Relaxed point defects in La2HgPdO6 (P21/c)

Each is one defect in a periodic cell, named by the atoms that it adds and removes. Nearby atoms may have rearranged, and its site needn't be the most stable one. Unless it was free, the lattice is the bulk crystal's, which may come from another functional.

Hg in place of one Pd atom (Hg9La16O48Pd7, charge -1, atomic moments summing to 0.9 μB), relaxed in r2SCAN:
80
Lattice="-11.339 0 0.0755 -5.6594 6.1163 -7.9899 -5.6594 -6.1163 -7.9899" pbc="T T T"
La -14.202 -0.43 -14.025
O -11.872 0.305 -14.045
La -20.061 -0.477 -13.765
O -17.83 0.479 -13.698
O -16.143 -1.649 -12.695
O -10.148 -2.077 -12.426
O -15.348 1.062 -12.443
O -9.459 1.091 -12.17
Hg -11.324 0 -11.967
Pd -16.995 -0.001 -11.929
O -13.187 -1.096 -11.761
Hg -14.412 -2.937 -11.723
O -12.502 2.078 -11.509
O -18.64 -1.064 -11.412
O -17.844 1.649 -11.165
O -16.159 -0.481 -10.16
La -13.927 0.477 -10.094
La -11.244 -2.725 -10.007
La -11.307 3.451 -10.017
O -8.94 -3.357 -9.898
O -10.78 -0.303 -9.888
La -8.448 0.431 -9.908
O -8.958 2.836 -9.911
La -17.325 -2.6 -9.849
La -17.273 3.508 -9.764
O -15.088 -3.551 -9.657
O -15.105 2.534 -9.625
O -13.281 -1.445 -8.755
O -13.261 4.645 -8.785
O -12.557 -4.155 -8.507
O -12.529 1.964 -8.451
O -7.547 -1.287 -8.377
O -7.526 4.811 -8.368
O -6.757 -4.018 -8.208
O -6.816 1.975 -8.232
Hg -16.769 -5.928 -8.113
Hg -16.73 0.138 -8.099
Pd -8.499 -3.059 -7.972
Pd -8.495 3.059 -7.972
Pd -14.165 -3.058 -7.934
Pd -14.165 3.059 -7.935
Hg -11.561 -0.187 -7.754
Hg -11.598 5.981 -7.771
O -10.24 -2.1 -7.736
O -10.175 4.14 -7.713
O -9.449 -4.831 -7.565
O -9.465 1.306 -7.575
O -15.777 -1.963 -7.364
O -15.801 4.153 -7.418
O -15.051 -4.67 -7.111
O -15.068 1.472 -7.084
O -13.242 -2.566 -6.211
O -13.226 3.582 -6.244
La -11.059 2.609 -6.104
La -11.004 -3.516 -6.015
O -8.058 -2.76 -6.045
La -8.463 -0.355 -6.031
O -8.032 3.28 -6.033
La -5.753 -3.39 -5.937
O -6.109 0.241 -5.929
La -5.681 2.665 -5.928
La -14.426 -0.467 -5.804
O -12.165 0.449 -5.719
O -10.368 -1.588 -4.695
O -4.734 -1.779 -4.37
O -9.719 1.127 -4.446
Hg -13.932 2.828 -4.189
Hg -13.92 -3.18 -4.145
O -3.889 0.885 -4.139
Pd -5.666 -0.001 -3.978
Pd -11.335 0.001 -3.939
O -7.442 -0.886 -3.816
Hg -8.74 -2.827 -3.688
O -6.597 1.778 -3.586
O -12.951 -1.126 -3.432
O -12.304 1.589 -3.182
O -10.506 -0.449 -2.159
La -8.244 0.467 -2.076
O -5.223 -0.242 -2.027
La -2.869 0.356 -1.923

Pd in place of one O atom (Hg8La16O47Pd9, charge +2), loosely relaxed in r2SCAN:
80
Lattice="-11.339 0 0.0755 -5.6594 6.1163 -7.9899 -5.6594 -6.1163 -7.9899" pbc="T T T"
Hg -11.741 -0.17 -15.042
La -14.727 -0.808 -14.129
La -19.844 -0.396 -13.987
O -17.461 0.345 -13.954
Pd -13.858 1.859 -13.24
O -9.69 1.112 -12.602
O -16.248 -1.881 -12.493
O -10.228 -1.698 -12.528
Pd -11.327 -0.032 -12.222
O -14.977 0.544 -12.227
Pd -16.932 -0.018 -12.003
Hg -19.734 -2.967 -11.835
O -12.407 1.728 -11.774
Hg -19.692 2.943 -11.842
O -18.734 -0.793 -11.718
O -12.841 -1.236 -11.643
O -17.591 1.856 -11.567
O -10.755 -0.186 -10.162
O -16.331 -0.412 -10.14
La -13.955 0.275 -10.056
La -11.385 -2.593 -10.03
La -8.451 0.29 -9.98
La -11.398 3.395 -9.999
O -14.668 -3.282 -9.88
La -16.982 -2.734 -9.915
O -9.196 2.598 -9.863
O -9.145 -3.424 -9.739
La -17.226 3.563 -9.74
O -15.074 2.444 -9.646
O -7.366 -1.444 -8.73
O -13.324 4.645 -8.694
O -13.133 -1.346 -8.497
O -12.595 1.925 -8.476
O -6.913 1.903 -8.466
O -6.744 -4.246 -8.381
O -7.683 4.755 -8.448
O -12.322 -3.967 -8.284
Pd -14.072 -3.036 -7.983
Pd -8.311 -3.016 -7.967
Hg -11.286 -0.038 -7.968
Hg -16.911 0.071 -8.011
Pd -8.552 2.936 -8
Pd -14.233 2.997 -7.925
O -15.748 -1.971 -7.657
O -14.983 -4.808 -7.558
O -10.31 3.914 -7.634
O -9.901 -1.866 -7.47
O -15.916 4.106 -7.526
O -9.398 1.229 -7.445
O -15.145 1.374 -7.182
O -9.283 -4.527 -6.964
O -7.455 -2.65 -6.185
O -7.829 3.251 -6.167
La -5.194 -3.418 -6.084
O -13.624 -2.764 -6.059
O -13.483 3.414 -6.112
La -11.29 -3.309 -6.004
La -11.34 2.464 -5.965
La -8.481 -0.391 -5.891
La -5.474 2.623 -5.89
La -14.313 -0.419 -5.843
O -12.041 0.197 -5.836
O -6.154 0.293 -5.833
O -10.331 -1.627 -4.552
O -4.686 -1.753 -4.448
O -9.699 1.065 -4.352
O -3.876 1.024 -4.247
Pd -11.347 -0.026 -3.95
Hg -8.436 2.979 -4.039
Pd -5.572 0.009 -3.928
O -7.382 -0.839 -3.607
O -12.991 -1.123 -3.52
O -6.439 1.763 -3.475
O -12.296 1.709 -3.434
Hg -8.704 -2.516 -3.273
O -4.898 -0.408 -2.05
O -10.778 -0.288 -2.064
La -2.568 0.441 -2.022
La -8.6 0.467 -1.894
Hg -5.8 0.046 -0.151

Pd in place of one O atom (Hg8La16O47Pd9, charge +4), loosely relaxed in r2SCAN:
80
Lattice="-11.339 0 0.0755 -5.6594 6.1163 -7.9899 -5.6594 -6.1163 -7.9899" pbc="T T T"
La -14.518 -0.859 -14.213
La -19.827 -0.333 -13.905
O -17.484 0.375 -13.926
Pd -13.89 1.839 -13.209
O -9.827 1.135 -12.62
O -16.236 -1.872 -12.514
O -10.226 -1.616 -12.383
O -14.898 0.423 -12.274
Pd -16.872 -0.01 -12.021
Pd -11.351 -0.008 -12.016
Hg -19.694 2.884 -11.855
Hg -19.66 -2.969 -11.829
O -18.7 -0.725 -11.672
O -12.479 1.737 -11.693
O -17.464 1.9 -11.65
O -12.813 -1.296 -11.57
O -16.272 -0.393 -10.159
O -10.978 -0.097 -10.07
La -11.367 -2.65 -9.96
La -13.945 0.289 -10.03
La -11.482 3.402 -10.014
La -16.972 -2.688 -9.917
La -8.537 0.201 -9.917
O -9.258 2.563 -9.924
O -9.063 -3.443 -9.776
O -14.689 -3.271 -9.843
La -17.296 3.442 -9.782
O -15.06 2.473 -9.606
O -7.345 -1.449 -8.67
O -13.334 4.678 -8.662
O -7.031 1.752 -8.612
O -13.096 -1.343 -8.451
O -7.708 4.675 -8.492
O -12.647 1.981 -8.376
O -6.616 -4.221 -8.267
O -12.399 -4.044 -8.323
Pd -8.596 2.863 -8.064
Pd -14.085 -3.019 -7.951
Pd -8.303 -3.044 -7.966
Hg -16.858 0.136 -8.04
Pd -14.264 3.062 -7.884
Hg -16.975 6.097 -7.889
Hg -11.367 -0.064 -7.828
O -9.942 -1.927 -7.676
O -15.73 -1.911 -7.601
O -9.488 1.13 -7.556
O -10.269 3.908 -7.626
O -15.008 -4.772 -7.512
O -16.011 4.175 -7.438
O -15.187 1.459 -7.115
O -9.263 -4.566 -6.966
O -7.826 3.114 -6.206
La -5.28 -3.347 -6.071
O -7.551 -2.643 -6.147
O -13.521 3.49 -6.059
La -11.297 -3.315 -6.048
O -13.618 -2.763 -6.028
La -11.356 2.527 -5.968
La -8.409 -0.34 -5.927
La -14.368 -0.412 -5.822
O -12.117 0.288 -5.759
O -6.096 0.296 -5.829
La -5.469 2.65 -5.773
O -10.278 -1.553 -4.741
O -4.668 -1.725 -4.422
O -9.682 1.094 -4.423
O -3.901 1.049 -4.205
Pd -11.299 -0.024 -3.953
Hg -8.512 3.028 -4.025
Pd -5.594 0.006 -3.914
O -7.353 -0.927 -3.631
O -12.92 -1.158 -3.487
O -6.509 1.743 -3.445
Hg -8.9 -2.473 -3.3
O -12.258 1.648 -3.308
O -10.546 -0.448 -2.147
La -2.684 0.364 -2.102
O -4.993 -0.395 -2.004
La -8.356 0.521 -1.946
Hg -5.747 -0.04 -0.023

Pd in place of one O atom (Hg8La16O47Pd9, charge +3, atomic moments summing to 0.9 μB), loosely relaxed in r2SCAN:
80
Lattice="-11.339 0 0.0755 -5.6594 6.1163 -7.9899 -5.6594 -6.1163 -7.9899" pbc="T T T"
La -14.321 -0.896 -14.089
O -17.55 0.413 -13.881
La -19.849 -0.369 -13.83
Pd -13.922 1.897 -13.268
O -16.206 -1.842 -12.536
O -9.74 1.135 -12.49
O -10.21 -1.658 -12.338
O -14.927 0.509 -12.295
Pd -11.361 -0.011 -12.136
Pd -16.864 0.007 -12.012
Hg -19.614 -3.037 -11.863
Hg -19.615 2.89 -11.853
O -12.899 -1.292 -11.833
O -12.453 1.785 -11.809
O -17.42 1.939 -11.65
O -18.673 -0.745 -11.604
O -16.179 -0.402 -10.18
La -13.853 0.316 -10.125
La -11.491 3.415 -10.055
La -11.36 -2.617 -9.986
O -11.1 -0.128 -9.993
La -17.041 -2.634 -9.886
La -8.701 0.209 -9.938
O -9.258 2.634 -9.92
O -14.818 -3.411 -9.792
O -9.063 -3.43 -9.804
La -17.276 3.428 -9.723
O -15.006 2.485 -9.624
O -7.064 1.698 -8.667
O -13.193 -1.42 -8.572
O -7.399 -1.374 -8.646
O -13.28 4.66 -8.626
O -12.437 -4.061 -8.352
O -12.613 1.991 -8.383
O -7.62 4.69 -8.429
O -6.629 -4.196 -8.257
Hg -16.826 0.165 -8.098
Pd -8.57 2.864 -8.059
Pd -14.141 -3.049 -7.953
Pd -8.32 -3.017 -7.991
Pd -14.235 3.055 -7.883
Hg -11.333 6.051 -7.911
Hg -11.479 -0.112 -7.756
O -9.988 -1.923 -7.736
O -15.79 -1.944 -7.569
O -9.523 1.166 -7.584
O -10.175 3.974 -7.572
O -15.014 -4.806 -7.395
O -15.976 4.157 -7.432
O -15.193 1.473 -7.112
O -9.284 -4.572 -7.019
O -7.551 -2.602 -6.19
O -7.83 2.985 -6.187
La -11.301 -3.314 -6.088
O -13.599 -2.703 -6.057
O -13.483 3.473 -6.059
La -5.29 -3.398 -6.006
La -8.374 -0.287 -5.996
La -11.29 2.544 -6.023
La -14.438 -0.41 -5.821
O -6.046 0.284 -5.825
O -12.2 0.34 -5.717
La -5.473 2.663 -5.743
O -10.284 -1.504 -4.83
O -9.735 1.107 -4.533
O -4.673 -1.738 -4.382
O -3.898 1.038 -4.177
Pd -11.302 -0.017 -3.955
Pd -5.599 0.004 -3.896
Hg -8.565 2.956 -3.944
O -7.343 -0.949 -3.618
Hg -8.995 -2.463 -3.368
O -12.892 -1.161 -3.409
O -6.516 1.746 -3.443
O -12.248 1.611 -3.215
O -10.467 -0.481 -2.188
O -5.029 -0.376 -1.964
La -2.702 0.354 -2.041
La -8.263 0.471 -1.882
Hg -11.252 0.011 0.043

Pd in place of one O atom (Hg8La16O47Pd9, charge +1, atomic moments summing to 0.9 μB), loosely relaxed in r2SCAN:
80
Lattice="-11.339 0 0.0755 -5.6594 6.1163 -7.9899 -5.6594 -6.1163 -7.9899" pbc="T T T"
Hg -11.733 -0.162 -15.088
La -14.681 -0.814 -14.138
La -19.872 -0.419 -13.978
O -17.485 0.338 -13.95
Pd -13.856 1.884 -13.237
O -9.676 1.112 -12.581
O -16.235 -1.874 -12.503
O -10.232 -1.727 -12.509
Pd -11.336 -0.022 -12.215
O -14.968 0.548 -12.234
Pd -16.925 -0.017 -12.008
Hg -19.742 -2.974 -11.839
O -12.413 1.754 -11.772
Hg -19.689 2.944 -11.844
O -18.723 -0.801 -11.707
O -12.855 -1.232 -11.641
O -17.572 1.873 -11.586
O -16.305 -0.39 -10.143
La -13.925 0.279 -10.061
La -11.398 -2.58 -10.032
O -10.712 -0.256 -10.029
La -8.48 0.283 -9.969
La -11.408 3.406 -10.005
O -14.688 -3.299 -9.878
La -16.989 -2.701 -9.931
O -9.216 2.595 -9.871
O -9.161 -3.401 -9.723
O -15.075 2.446 -9.65
La -17.238 3.569 -9.735
O -7.381 -1.417 -8.712
O -13.319 4.641 -8.711
O -6.752 -4.181 -8.467
O -13.159 -1.348 -8.511
O -12.565 1.926 -8.5
O -6.914 1.904 -8.48
O -7.718 4.732 -8.485
O -12.321 -3.968 -8.285
Pd -14.073 -3.037 -7.989
Pd -8.307 -3.007 -7.958
Hg -16.904 0.079 -8.021
Pd -8.565 2.924 -8.013
Hg -11.301 -0.083 -7.91
Pd -14.217 2.99 -7.939
O -15.755 -1.975 -7.654
O -10.306 3.923 -7.636
O -14.962 -4.813 -7.546
O -15.879 4.087 -7.529
O -9.88 -1.895 -7.369
O -9.4 1.214 -7.431
O -15.14 1.374 -7.182
O -9.256 -4.546 -6.976
O -7.419 -2.654 -6.191
O -7.833 3.234 -6.173
La -5.181 -3.442 -6.097
O -13.606 -2.751 -6.069
O -13.461 3.411 -6.129
La -11.285 -3.339 -6.003
La -11.321 2.474 -5.98
La -8.474 -0.393 -5.9
La -5.48 2.636 -5.902
La -14.344 -0.432 -5.847
O -12.071 0.214 -5.827
O -6.149 0.301 -5.838
O -4.688 -1.753 -4.454
O -10.358 -1.624 -4.544
O -9.704 1.058 -4.358
O -3.876 1.021 -4.239
Hg -8.44 2.971 -4.034
Pd -11.358 -0.018 -3.947
Pd -5.578 0.011 -3.93
O -7.387 -0.836 -3.604
O -13.006 -1.11 -3.517
O -12.297 1.728 -3.451
O -6.446 1.763 -3.48
Hg -8.731 -2.515 -3.289
O -10.782 -0.289 -2.066
O -4.905 -0.395 -2.049
La -2.563 0.461 -2
La -8.606 0.467 -1.88
Hg -5.796 0.038 -0.132

Pd in place of one La atom (Hg8La15O48Pd9, charge +1), loosely relaxed in r2SCAN:
80
Lattice="-11.339 0 0.0755 -5.6594 6.1163 -7.9899 -5.6594 -6.1163 -7.9899" pbc="T T T"
La -14.154 -0.406 -14.116
O -11.901 0.367 -13.811
La -20.149 -0.386 -13.717
O -17.843 0.51 -13.679
O -16.053 -1.572 -12.774
O -10.462 -1.702 -12.41
O -15.272 1.091 -12.323
O -9.714 1.041 -12.091
Hg -19.595 2.88 -12.104
Pd -16.961 0.003 -11.947
Pd -11.438 0.007 -11.882
Hg -14.382 -2.91 -11.751
O -13.249 -0.885 -11.711
O -18.571 -1.071 -11.43
O -12.544 1.592 -11.249
O -17.896 1.587 -11.122
Pd -14.188 0.554 -10.663
O -15.93 -0.451 -10.25
La -11.258 -2.728 -9.993
O -10.795 -0.345 -10.025
O -8.914 -3.312 -9.93
La -8.493 0.364 -9.866
O -8.89 2.801 -9.89
La -11.242 3.394 -9.937
La -17.251 -2.619 -9.793
La -17.247 3.475 -9.753
O -15.038 -3.566 -9.716
O -14.919 2.263 -9.707
O -13.255 -1.547 -8.877
O -13.245 4.578 -8.834
O -12.54 -4.161 -8.439
O -7.472 -1.312 -8.374
O -7.468 4.825 -8.355
O -6.769 -4.091 -8.215
Hg -16.548 0.195 -8.164
O -6.74 1.97 -8.176
O -12.335 2.136 -8.18
Hg -16.766 -5.993 -8.075
Pd -14.186 -3.058 -7.972
Pd -8.488 -3.05 -7.971
Hg -11.861 -0.05 -7.996
Pd -8.442 3.049 -7.95
Pd -14.126 3.001 -7.929
O -10.184 -1.984 -7.754
O -10.135 4.12 -7.738
Hg -11.633 5.932 -7.75
O -9.489 -4.793 -7.561
O -9.444 1.325 -7.602
O -15.82 -1.97 -7.475
O -15.841 4.058 -7.541
O -15.119 -4.659 -7.115
O -15.027 1.475 -7.011
O -13.334 -2.589 -6.203
O -13.371 3.639 -6.184
La -11.08 -3.416 -6.13
La -8.48 -0.368 -6.077
La -11.059 2.583 -6.081
La -5.726 -3.369 -5.99
O -8.059 -2.804 -6.02
O -7.974 3.317 -5.996
O -6.085 0.218 -5.914
La -5.659 2.624 -5.933
La -14.398 -0.456 -5.741
O -12.163 0.434 -5.721
O -10.398 -1.618 -4.717
O -9.694 1.086 -4.463
O -4.732 -1.826 -4.357
Hg -13.923 2.882 -4.155
O -3.917 0.981 -4.122
Pd -5.651 -0.028 -3.968
Pd -11.323 -0.015 -3.942
O -7.416 -0.957 -3.844
Hg -8.741 -2.718 -3.599
O -6.587 1.754 -3.565
O -12.958 -1.122 -3.415
O -12.246 1.599 -3.161
O -10.466 -0.512 -2.18
La -8.236 0.45 -2.105
O -5.193 -0.308 -2.011
La -2.84 0.368 -1.927

Pd in place of one Hg atom (Hg7La16O48Pd9, charge +2), loosely relaxed in r2SCAN:
80
Lattice="-11.339 0 0.0755 -5.6594 6.1163 -7.9899 -5.6594 -6.1163 -7.9899" pbc="T T T"
O -11.909 0.247 -14.012
La -19.922 -0.393 -13.872
La -14.272 -0.411 -13.911
O -17.66 0.357 -13.789
O -10.369 -1.752 -12.477
O -16.08 -1.716 -12.486
O -9.625 1.044 -12.365
O -15.31 1.039 -12.291
Pd -11.3 -0.019 -12.01
Pd -17 -0.005 -11.919
O -12.995 -1.036 -11.597
O -18.687 -1.047 -11.513
O -12.228 1.725 -11.515
O -17.933 1.701 -11.345
O -16.316 -0.353 -10.062
O -10.713 -0.28 -10.103
La -11.427 -2.682 -9.954
La -14.063 0.41 -9.994
La -8.359 0.426 -9.983
La -11.409 3.459 -9.978
La -17.136 -2.65 -9.906
La -17.112 3.481 -9.926
O -14.87 -3.399 -9.84
O -9.163 -3.446 -9.795
O -14.862 2.734 -9.811
O -9.094 2.798 -9.814
O -7.526 -1.411 -8.556
O -13.171 4.748 -8.574
O -13.26 -1.415 -8.467
O -6.717 -4.333 -8.388
O -12.564 -4.157 -8.395
O -12.567 2.015 -8.359
O -6.766 2.038 -8.361
O -7.357 4.95 -8.436
Pd -14.235 -3.1 -7.977
Hg -11.326 0.001 -7.955
Hg -5.659 -0.002 -7.99
Pd -14.186 3.121 -7.968
Pd -8.47 -3.122 -7.94
Pd -8.417 3.097 -7.929
O -15.89 -2.043 -7.552
O -15.3 -4.955 -7.477
O -10.088 -2.017 -7.547
O -10.088 4.156 -7.509
O -15.938 4.334 -7.523
O -15.128 1.407 -7.354
O -9.396 1.415 -7.439
O -9.483 -4.75 -7.33
O -13.564 -2.802 -6.091
O -7.792 -2.733 -6.098
O -13.495 3.443 -6.111
O -7.78 3.397 -6.069
La -5.541 -3.484 -5.98
La -5.519 2.647 -6.007
La -11.25 -3.464 -5.934
La -14.293 -0.43 -5.923
La -8.591 -0.406 -5.916
La -11.226 2.682 -5.949
O -11.939 0.277 -5.805
O -6.34 0.353 -5.844
O -4.722 -1.702 -4.564
O -10.428 -1.729 -4.393
O -3.97 1.045 -4.396
O -9.659 1.033 -4.307
Hg -8.498 -3.061 -3.96
Hg -2.83 -3.059 -3.995
Pd -5.658 0.001 -3.989
Hg -8.495 3.056 -3.961
Hg -2.829 3.058 -3.994
Pd -11.354 0.017 -3.896
O -7.345 -1.044 -3.615
O -13.033 -1.044 -3.544
O -12.287 1.75 -3.433
O -6.573 1.714 -3.416
O -4.993 -0.362 -2.119
La -8.381 0.407 -1.998
La -2.735 0.394 -2.031
O -10.744 -0.25 -1.895
Hg -5.666 -0.001 0.036
Pd -0.003 -0.001 -0.002

Pd in place of one Hg atom (Hg19La40O120Pd21, charge +1, atomic moments summing to 1 μB), relaxed in r2SCAN:
200
Lattice="11.3289 -6.1163 7.9522 11.3491 -6.1163 -8.1031 5.6594 12.2327 7.9899" pbc="T T T"
O 12.271 -1.716 -4.659
O 13.045 -5.072 -4.541
Hg 8.491 -3.053 -4.072
Hg 14.175 -3.045 -4.07
O 15.351 -7.172 -3.695
O 10.44 -4.397 -3.662
O 16.084 -4.411 -3.551
O 17.707 -6.46 -2.251
O 11.969 -6.407 -2.295
O 12.03 -0.344 -2.23
La 16.912 -8.763 -2.092
La 14.289 -5.714 -2.123
La 11.21 -2.648 -2.098
La 16.897 -2.647 -2.095
La 8.638 0.426 -2.09
La 14.295 0.444 -2.118
O 19.185 -9.54 -1.975
La 5.553 -2.631 -2.021
O 7.819 -3.422 -1.933
O 13.462 -3.419 -1.947
O 15.119 -7.457 -0.66
O 15.078 -1.345 -0.667
O 9.427 -1.361 -0.646
O 3.767 -1.318 -0.593
O 15.193 4.854 -0.563
O 21.618 -10.385 -0.544
O 10.175 -4.139 -0.503
O 15.834 -4.11 -0.518
O 10.191 2.02 -0.473
O 15.872 2.022 -0.495
Pd 19.89 -9.24 -0.117
Hg 11.34 -6.116 -0.075
Hg 17.007 -6.124 -0.103
Pd 8.5 -3.075 -0.072
Pd 14.16 -3.064 -0.095
Hg 11.332 -0.015 -0.081
Hg 16.996 -0.005 -0.108
Pd 8.505 3.058 -0.057
Pd 14.211 3.081 -0.081
Pd 0.001 0 0
Hg 5.693 0.01 -0.05
O 18.251 -8.151 0.278
O 6.825 -2.026 0.338
O 12.485 -2.018 0.327
O 18.162 -2.013 0.28
O 12.535 4.136 0.337
O 18.93 -4.79 0.426
O 13.258 1.361 0.423
O 18.867 1.405 0.441
O 13.231 -4.78 0.498
O 7.584 1.341 0.514
O 20.555 -8.877 1.739
O 20.521 -2.711 1.731
La 22.815 -9.619 1.835
O 9.182 -2.739 1.789
O 14.864 -2.715 1.757
O 9.194 3.396 1.804
O 14.847 3.358 1.796
O 16.407 6.365 1.829
La 19.738 -6.552 1.889
La 11.445 -3.474 1.926
La 17.134 -3.483 1.878
La 14.054 -0.413 1.918
La 19.708 -0.407 1.884
La 11.461 2.641 1.902
La 17.126 2.652 1.869
O 3.464 3.323 1.854
La 14.07 5.672 1.921
La 14.03 -6.521 1.985
O 16.31 -5.783 2.033
O 21.998 -5.778 1.995
La 2.73 -0.403 1.979
La 8.386 -0.423 1.969
O 16.32 0.342 2.046
La 5.77 2.638 1.961
O 5.005 0.326 2.115
O 10.655 0.336 2.066
O 10.639 6.456 2.089
O 17.919 -7.838 3.32
O 17.925 -1.712 3.332
O 17.972 4.368 3.345
O 24.358 -5.076 3.449
O 6.591 -1.724 3.412
O 12.259 -1.722 3.366
O 6.579 4.394 3.413
O 12.247 4.393 3.383
O 18.686 -5.076 3.469
O 13.008 1.041 3.509
O 18.683 1.051 3.493
O 13.014 7.149 3.517
O 12.995 -5.073 3.612
O 7.346 1.042 3.565
O 7.34 7.164 3.57
Pd 17.038 6.093 3.81
Pd 17.006 -6.116 3.894
Pd 22.679 -6.116 3.859
Hg 14.184 -3.053 3.897
Hg 19.837 -3.053 3.883
Pd 11.334 -0.005 3.931
Pd 17.004 0.004 3.907
Pd 22.666 0.005 3.854
Hg 14.154 3.051 3.941
Hg 19.864 3.053 3.88
Pd 11.333 6.114 3.945
Pd 11.3 -6.093 4.029
Hg 8.474 -3.053 3.96
Pd 5.672 -0.005 3.986
Hg 8.501 3.053 3.955
Pd 5.661 6.116 3.98
O 15.343 5.071 4.227
O 20.999 -7.164 4.267
O 15.325 -7.15 4.322
O 9.655 -1.051 4.346
O 15.33 -1.042 4.329
O 20.992 -1.042 4.274
O 21.76 -4.394 4.425
O 21.748 1.724 4.427
O 3.98 5.076 4.389
O 9.651 5.076 4.369
O 10.366 -4.369 4.493
O 16.091 -4.395 4.457
O 10.412 1.711 4.505
O 16.079 1.722 4.473
O 10.421 7.837 4.519
O 23.333 -0.327 5.724
O 17.7 -6.457 5.75
O 12.017 -0.342 5.792
O 17.684 -0.337 5.772
O 6.34 5.778 5.843
O 12.028 5.781 5.806
La 14.269 -5.674 5.919
La 16.877 -2.642 5.937
La 22.568 -2.638 5.879
La 14.284 0.412 5.921
La 19.952 0.423 5.87
La 25.607 0.402 5.861
La 16.893 3.473 5.912
La 14.308 6.52 5.854
La 8.6 6.551 5.95
O 11.931 -6.365 6.01
O 13.492 -3.359 6.043
O 19.144 -3.396 6.034
O 24.874 -3.323 5.985
La 11.213 -2.652 5.969
La 8.629 0.407 5.954
O 19.156 2.739 6.05
La 11.198 3.482 5.961
La 5.524 9.618 6.004
O 7.817 2.711 6.108
O 13.472 2.715 6.081
O 7.785 8.877 6.1
O 20.755 -1.341 7.325
O 15.107 4.779 7.341
O 9.472 -1.406 7.396
O 15.08 -1.361 7.416
O 9.406 4.79 7.413
O 15.803 -4.136 7.503
O 15.852 2.017 7.511
O 21.513 2.025 7.501
O 10.174 2.012 7.56
O 10.089 8.15 7.562
Pd 14.128 -3.082 7.919
Hg 11.342 0.004 7.947
Hg 17.007 0.015 7.919
Hg 22.647 -0.009 7.889
Pd 14.177 3.063 7.933
Pd 19.839 3.074 7.911
Hg 11.33 6.122 7.943
Pd 8.494 3.058 7.971
Pd 8.449 9.24 7.956
O 12.466 -2.023 8.332
O 18.147 -2.021 8.311
O 18.163 4.138 8.342
O 13.146 -4.855 8.401
O 24.572 1.317 8.434
O 12.502 4.109 8.356
O 6.721 10.384 8.382
O 13.26 1.345 8.505
O 18.912 1.36 8.484
O 13.219 7.457 8.499
O 14.875 3.418 9.785
O 20.521 3.421 9.771
O 9.154 9.539 9.815
La 19.702 -0.426 9.926
La 11.441 2.647 9.934
La 17.129 2.647 9.936
La 22.786 2.63 9.861
La 11.426 8.763 9.933
La 14.045 -0.444 9.957
La 14.047 5.712 9.963
O 16.309 0.344 10.068
O 16.368 6.406 10.133
O 10.631 6.46 10.09
O 12.254 4.41 11.391
O 17.898 4.396 11.502
O 12.987 7.172 11.535
Hg 14.164 3.044 11.909
Hg 19.848 3.052 11.91
O 15.293 5.072 12.379
O 16.068 1.716 12.497
